Relaxed surfaces of Sr2AuO3 (C2/m)

Miller indices refer to the conventional cell with roughly a = 13.3 Å, b = 3.5 Å, c = 8.8 Å, beta = 109.2°. A slab's termination, or an adsorbate's site, needn't be the most stable one. Unless it was free, the lattice is the bulk crystal's, which may come from another functional.

A (11-2) slab (8 Au, 24 O and 16 Sr atoms), relaxed in r2SCAN+rVV10:
48
Lattice="6.8722 0 0 2.321 10.2266 0 0 0 26.0205" pbc="T T F"
O 4.419 5.467 7.875
Au 5.125 3.905 8.909
Au 2.824 9.12 8.937
Sr 2.36 5.547 8.96
Sr 5.755 7.036 8.967
Sr 4.635 0.333 9.11
Sr 1.259 1.904 9.101
O 3.297 3.025 9.098
O 6.987 4.692 9.075
O 7.882 8.223 9.06
O 4.712 9.859 9.092
O 5.827 2.361 9.955
O 3.598 7.317 10.403
Sr 3.784 2.516 11.645
Sr 7.09 4.012 11.608
Au 4.244 5.893 11.642
O 6.096 6.712 11.635
Sr 8.299 7.699 11.618
Au 6.521 0.8 11.74
O 1.538 1.62 11.668
O 2.398 5.056 11.656
Sr 4.768 9.163 11.657
O 6.976 10.155 11.664
O 4.906 4.457 12.836
O 2.746 9.208 13.184
Au 5.682 2.639 14.281
Sr 1.546 0.922 14.376
O 3.793 1.819 14.352
O 7.548 3.511 14.357
Sr 2.884 4.503 14.363
Sr 6.225 5.967 14.403
O 8.428 6.954 14.386
Au 3.408 7.773 14.379
O 5.254 8.609 14.365
Sr 7.434 9.653 14.412
O 4.054 6.349 15.618
O 6.376 1.078 16.066
O 2.034 0.413 16.923
Sr 4.072 1.534 16.92
Sr 7.568 3.106 16.911
O 2.94 3.807 16.929
O 7.537 8.973 16.945
O 6.642 5.442 16.96
Au 4.828 4.545 17.084
Sr 1.896 6.629 17.054
Sr 5.292 8.119 17.06
Au 2.527 9.76 17.112
O 3.233 8.198 18.145
